Relaxed crystal structures

Al6As6O23 (Pm), no spin, relaxed in r2SCAN:
{"group": "Pm", "cell": {"a": 6.394, "b": 5.975, "c": 8.522, "beta": 90.69}, "sites": [["Al", "1a", 0.975, 0, 0], ["Al", "1a", -0.0032, 0, 0.3359], ["Al", "1a", 0.0372, 0, 0.6674], ["As", "1a", 0.4383, 0, 0.1437], ["As", "1a", 0.5249, 0, 0.4838], ["As", "1a", 0.5452, 0, 0.8124], ["O", "1a", 0.3147, 0, 0.3387], ["O", "1a", 0.3393, 0, 0.662], ["O", "1a", 0.6964, 0, 0.9842], ["O", "1a", 0.7062, 0, 0.3347], ["O", "1a", 0.7212, 0, 0.6591], ["Al", "1b", 0.517, 0.5, 0.003], ["Al", "1b", 0.5164, 0.5, 0.3305], ["Al", "1b", 0.5105, 0.5, 0.6641], ["As", "1b", 0.0154, 0.5, 0.167], ["As", "1b", 0.0156, 0.5, 0.5002], ["As", "1b", 0.0195, 0.5, 0.8344], ["O", "1b", 0.2054, 0.5, 0.0019], ["O", "1b", 0.2034, 0.5, 0.3327], ["O", "1b", 0.2053, 0.5, 0.6677], ["O", "1b", 0.8268, 0.5, -0.0028], ["O", "1b", 0.8272, 0.5, 0.3322], ["O", "1b", 0.8268, 0.5, 0.6705], ["O", "2c", 0.0142, 0.1978, 0.1642], ["O", "2c", 0.0187, 0.2017, 0.5024], ["O", "2c", 0.0284, 0.1971, 0.8369], ["O", "2c", 0.5138, 0.2992, 0.1658], ["O", "2c", 0.5171, 0.3011, 0.4987], ["O", "2c", 0.5077, 0.2968, 0.8334]]}

AlAsO4 (P21/c), relaxed in r2SCAN:
{"group": "P2_1/n", "cell": {"a": 7.364, "b": 7.91, "c": 4.863, "beta": 105.54}, "sites": [["Al", "4e", 0.1677, 0.4598, 0.7584], ["As", "4e", 0.0662, 0.1987, 0.2214], ["O", "4e", 0.0143, 0.3748, 0.3962], ["O", "4e", 0.247, 0.0949, 0.4318], ["O", "4e", 0.1251, 0.2717, 0.9358], ["O", "4e", 0.8758, 0.0754, 0.1448]]}

AlAs2O6 (P63), relaxed in r2SCAN:
{"group": "P6_3", "cell": {"a": 8.366, "c": 7.394}, "sites": [["Al", "2b", "1/3", "2/3", 0.06], ["Al", "2b", "1/3", "2/3", 0.4413], ["As", "2a", 0, 0, 0.3838], ["As", "6c", 0.3799, 0.3313, 0.2508], ["O", "6c", 0.1445, 0.1955, 0.2445], ["O", "6c", 0.4022, 0.5442, 0.2502], ["O", "6c", 0.4554, 0.2835, 0.0624], ["O", "6c", 0.4541, 0.2786, 0.4375]]}

Al2Te2O9 (R-3c), relaxed in r2SCAN:
{"group": "R-3c", "cell": {"a": 4.781, "c": 38.68}, "sites": [["Al", "12c", 0, 0, 0.3335], ["Te", "12c", 0, 0, 0.0545], ["O", "18e", 0.3457, 0, 0.25], ["O", "36f", 0.3381, 0.0032, 0.0265]]}

Al4As6O21 (P-62c), relaxed in r2SCAN:
{"group": "P-62c", "cell": {"a": 9.966, "c": 11.377}, "sites": [["Al", "2a", 0, 0, 0], ["Al", "6g", 0.5155, 0, 0], ["As", "12i", 0.3575, 0.1581, 0.114], ["O", "12i", 0.1712, 0.0878, 0.1028], ["O", "12i", 0.4125, 0.0238, 0.1167], ["O", "12i", 0.4618, 0.2979, 0.0149], ["O", "6h", 0.4175, 0.2527, 0.25]]}
